Relaxed crystal structures

InGaTe3 (Cc), relaxed in r2SCAN+rVV10:
{"group": "Cc", "cell": {"a": 12.878, "b": 7.432, "c": 8.164, "beta": 120.34}, "sites": [["Ga", "4a", 0.125, 0.0868, 0.375], ["In", "4a", 0.4624, 0.0641, 0.3834], ["Te", "4a", -0.0128, 0.0668, -0.0028], ["Te", "4a", 0.314, 0.1262, -0.0138], ["Te", "4a", 0.6822, 0.0951, 0.0096]]}

InGa2Te3 (C2/m), relaxed in r2SCAN+rVV10:
{"group": "C2/m", "cell": {"a": 24.837, "b": 4.158, "c": 7.937, "beta": 95.38}, "sites": [["Ga", "4i", 0.1852, 0, 0.1391], ["Ga", "4i", 0.1796, 0, 0.8333], ["In", "4i", 0.4483, 0, 0.0522], ["Te", "4i", 0.0752, 0, 0.7211], ["Te", "4i", 0.2795, 0, 0.3253], ["Te", "4i", 0.3717, 0, 0.7567]]}

InGaTe2 (P2/m), relaxed in r2SCAN+rVV10:
{"group": "P2/m", "cell": {"a": 8.944, "b": 4.192, "c": 7.346, "beta": 97.35}, "sites": [["In", "2n", 0.1441, 0.5, 0.9482], ["Ga", "2m", 0.4906, 0, 0.8359], ["Te", "2m", 0.202, 0, 0.7018], ["Te", "2n", 0.3592, 0.5, 0.2784]]}

InGa2Te3 (C2/m), relaxed in r2SCAN+rVV10:
{"group": "C2/m", "cell": {"a": 23.941, "b": 4.133, "c": 9.059, "beta": 110.27}, "sites": [["In", "4i", 0.164, 0, 0.8654], ["Ga", "4i", 0.2038, 0, 0.171], ["Ga", "4i", 0.4466, 0, 0.9683], ["Te", "4i", 0.1014, 0, 0.225], ["Te", "4i", 0.233, 0, 0.6673], ["Te", "4i", 0.4219, 0, 0.2362]]}

InGa2Te3 (C2/m), relaxed in r2SCAN+rVV10:
{"group": "C2/m", "cell": {"a": 24.849, "b": 4.138, "c": 8.566, "beta": 106.24}, "sites": [["Ga", "4i", 0.1684, 0, 0.8671], ["Ga", "4i", 0.2006, 0, 0.1607], ["In", "4i", 0.442, 0, 0.9564], ["Te", "4i", 0.1089, 0, 0.2628], ["Te", "4i", 0.2388, 0, 0.6857], ["Te", "4i", 0.401, 0, 0.2395]]}

In2Ga7Te9 (C2/m), relaxed in r2SCAN+rVV10:
{"group": "C2/m", "cell": {"a": 23.839, "b": 12.357, "c": 8.95, "beta": 109.37}, "sites": [["Ga", "4i", 0.1628, 0, 0.8705], ["In", "8j", 0.1648, 0.3339, 0.8632], ["Ga", "4i", 0.1997, 0, 0.1592], ["Ga", "8j", 0.2044, 0.3344, 0.1695], ["Ga", "4i", 0.4467, 0, 0.9685], ["Ga", "8j", 0.4464, 0.332, 0.965], ["Te", "4i", 0.0994, 0, 0.2275], ["Te", "8j", 0.102, 0.3353, 0.2283], ["Te", "4i", 0.2281, 0, 0.6788], ["Te", "8j", 0.2369, 0.3362, 0.6695], ["Te", "4i", 0.4217, 0, 0.2403], ["Te", "8j", 0.4162, 0.3409, 0.2299]]}

InGaTe2 (R3m), relaxed in r2SCAN+rVV10:
{"group": "R3m", "cell": {"a": 13.22, "c": 10.359}, "sites": [["Ga", "9b", 0.8902, 0.1098, 0.089], ["In", "9b", 0.1217, 0.8783, 0.8681], ["Te", "9b", 0.1153, 0.8847, 0.15], ["Te", "9b", 0.875, 0.125, 0.83]]}

InGa2Te3 (C2/m), relaxed in r2SCAN+rVV10:
{"group": "C2/m", "cell": {"a": 23.931, "b": 4.12, "c": 8.94, "beta": 107.42}, "sites": [["Ga", "4i", 0.1614, 0, 0.8559], ["In", "4i", 0.2048, 0, 0.1591], ["Ga", "4i", 0.4471, 0, 0.9609], ["Te", "4i", 0.0965, 0, 0.2315], ["Te", "4i", 0.2254, 0, 0.6609], ["Te", "4i", 0.4134, 0, 0.2244]]}
